Relaxed surfaces of SeGe (Cc)

Miller indices refer to the conventional cell with roughly a = 8.8 Å, b = 15.3 Å, c = 11.4 Å, beta = 95.6°. A slab's termination, or an adsorbate's site, needn't be the most stable one. Unless it was free, the lattice is the bulk crystal's, which may come from another functional.

A (112) slab (48 Ge and 48 Se atoms), relaxed in r2SCAN+rVV10 with the first 51 atoms held:
96
Lattice="8.8414 0 0 0.2742 19.5116 0 0 0 29.451" pbc="T T F"
Ge 4.179 16.89 11.266
Se 4.48 1.915 11.432
Se 8.857 1.956 11.498
Se 2.143 11.817 11.595
Se 1.647 8.081 11.718
Ge 8.488 12.331 11.743
Ge 7.958 8.445 12.236
Se 2.468 18.565 12.184
Se 7.012 18.466 12.315
Ge 6.176 3.584 12.397
Ge 1.754 3.591 12.477
Se 5.416 13.363 12.655
Se 4.937 9.658 12.797
Ge 2.899 13.867 12.967
Ge 2.438 9.949 13.3
Ge 3.954 0.472 13.457
Ge 8.386 0.49 13.538
Se 4.436 5.171 13.525
Se 8.782 15.025 13.596
Se 8.91 5.031 13.742
Ge 6.226 15.446 13.92
Se 8.198 11.25 14.045
Ge 5.694 11.544 14.409
Se 2.309 2.116 14.494
Se 6.6 2.143 14.477
Ge 6.133 6.761 14.659
Ge 1.823 6.616 14.777
Se 3.285 16.444 14.918
Ge 0.781 17.016 15.02
Se 2.655 12.747 15.232
Ge 8.951 13.246 15.49
Ge 4.063 3.644 15.601
Ge 8.315 3.579 15.747
Se 8.89 8.116 15.913
Se 4.425 8.157 15.98
Se 6.553 18.018 16.077
Se 6.057 14.282 16.2
Ge 4.057 18.532 16.224
Se 6.604 5.255 16.666
Ge 3.527 14.646 16.718
Se 2.307 5.155 16.796
Ge 1.745 9.784 16.879
Ge 6.165 9.792 16.959
Se 0.71 0.052 17.136
Se 0.506 15.858 17.279
Ge 7.035 0.557 17.448
Ge 6.849 16.149 17.782
Ge 8.365 6.672 17.939
Ge 3.955 6.691 18.019
Se 8.846 11.371 18.006
Se 4.077 1.714 18.078
Se 0.329 15.21 6.988
Ge 2.069 16.783 7.96
Ge 7.212 16.827 8.122
Se 0.95 7.391 8.214
Ge 7.415 7.996 8.709
Se 0.294 18.457 8.993
Se 4.328 8.945 9.122
Ge 0.352 14.016 9.131
Se 4.87 18.17 9.27
Ge 1.873 9.4 9.485
Se 3.761 5.293 9.562
Se 2.471 15.318 9.976
Ge 1.498 5.742 10.123
Se 7.245 15.344 10.11
Ge 1.784 0.576 10.246
Ge 6.192 0.343 10.265
Se 7.679 10.218 10.325
Ge 5.157 10.864 10.539
Se 7.076 6.588 10.73
Ge 4.534 7.14 10.989
Ge 8.891 17 11.195
Se 4.639 11.297 18.293
Ge 1.519 2.149 18.46
Se 3.781 17.506 18.529
Se 2.171 8.391 18.93
Ge 1.282 17.796 18.902
Se 6.781 8.3 18.985
Ge 6.793 12.69 19.238
Ge 1.745 13.095 19.163
Se 7.476 3.176 19.305
Ge 4.898 3.715 19.545
Se 7.086 19.03 19.751
Ge 4.275 0.065 20.025
Ge 8.61 9.803 20.067
Ge 3.872 9.882 20.227
Se 1.988 4.764 20.345
Ge 8.504 5.284 20.26
Se 8.923 14.442 20.421
Se 1.37 0.943 20.678
Ge 7.721 1.432 21.149
Se 2.274 11.661 21.16
Se 6.986 11.366 21.323
Se 4.677 2.631 21.721
Ge 2.242 2.948 22.089
Ge 8.952 12.783 22.216
